Relaxed structures: Fm-3m Pt(100) on P6/mmm NbAu2(10-10)

5 cells of Pt(100) on 3 of NbAu2(10-10), with [011] along [0001]; the film is strained by +0.3% and −1.8% in the plane and +1.3% along its normal. The learned potential PET-MAD placed the film on the substrate, for up to three pairs of terminations. DFT then relaxed up to 6 Å on each side of the interface, with the rest of the substrate held and the rest of the film rigid, and the same atoms of each slab alone.

The interface (Au18Nb9Pt30), relaxed in r2SCAN+rVV10:
57
Lattice="2.7335 0 0 0 13.9511 0 0 0 35.84" pbc="T T F"
Au 1.377 0.001 6.752
Au 1.377 4.651 6.752
Au 1.377 9.302 6.752
Au 1.371 2.325 8.115
Au 1.371 6.975 8.115
Au 1.371 11.626 8.115
Nb 0.005 0.005 9.398
Nb 0.005 4.655 9.398
Nb 0.005 9.306 9.398
Au 1.366 2.326 10.789
Au 1.366 6.976 10.789
Au 1.366 11.627 10.789
Au 1.367 0 12.079
Au 1.367 4.65 12.079
Au 1.367 9.301 12.079
Nb 2.73 11.626 13.39
Nb 2.73 2.364 13.493
Nb 2.729 6.938 13.493
Au 1.361 0.093 14.736
Au 1.361 9.209 14.736
Au 1.361 4.651 14.798
Au 1.36 11.626 15.93
Au 1.359 2.27 16.37
Au 1.359 7.031 16.37
Nb 2.725 4.651 17.306
Nb 2.726 9.581 17.286
Nb 2.726 13.672 17.286
Pt 1.359 11.626 18.736
Pt 1.358 3.252 19.132
Pt 1.358 6.049 19.132
Pt 1.358 0.604 19.303
Pt 1.358 8.697 19.303
Pt 2.723 10.278 21.111
Pt 2.723 12.973 21.11
Pt 2.723 4.65 21.224
Pt 2.724 1.905 21.298
Pt 2.723 7.396 21.298
Pt 1.356 11.625 23.138
Pt 1.357 0.422 23.199
Pt 1.356 3.263 23.243
Pt 1.356 6.036 23.243
Pt 1.356 8.877 23.199
Pt 2.723 1.859 25.181
Pt 2.723 4.649 25.181
Pt 2.723 7.44 25.181
Pt 2.723 10.23 25.181
Pt 2.723 13.02 25.181
Pt 1.357 0.464 27.165
Pt 1.357 3.254 27.165
Pt 1.357 6.044 27.165
Pt 1.357 8.834 27.165
Pt 1.357 11.624 27.165
Pt 2.724 1.861 29.099
Pt 2.724 4.651 29.099
Pt 2.724 7.441 29.099
Pt 2.724 10.232 29.099
Pt 2.724 13.022 29.099

The strained slab of Fm-3m Pt(100) alone (Pt30), relaxed in r2SCAN+rVV10:
30
Lattice="2.7335 0 0 0 13.9511 0 0 0 23.04" pbc="T T F"
Pt 1.35 0.457 6.631
Pt 1.351 3.246 6.631
Pt 1.349 6.037 6.63
Pt 1.349 8.827 6.63
Pt 1.35 11.618 6.63
Pt 2.718 1.851 8.57
Pt 2.717 4.642 8.568
Pt 2.717 7.432 8.569
Pt 2.717 10.222 8.568
Pt 2.717 13.012 8.569
Pt 1.351 0.455 10.535
Pt 1.351 3.246 10.535
Pt 1.351 6.036 10.535
Pt 1.351 8.826 10.535
Pt 1.351 11.616 10.535
Pt 2.718 1.85 12.509
Pt 2.718 4.64 12.509
Pt 2.718 7.43 12.509
Pt 2.718 10.22 12.509
Pt 2.718 13.011 12.509
Pt 1.352 0.454 14.493
Pt 1.352 3.244 14.493
Pt 1.352 6.035 14.493
Pt 1.352 8.825 14.493
Pt 1.352 11.615 14.493
Pt 2.719 1.852 16.427
Pt 2.719 4.642 16.427
Pt 2.719 7.432 16.427
Pt 2.719 10.222 16.427
Pt 2.719 13.012 16.427
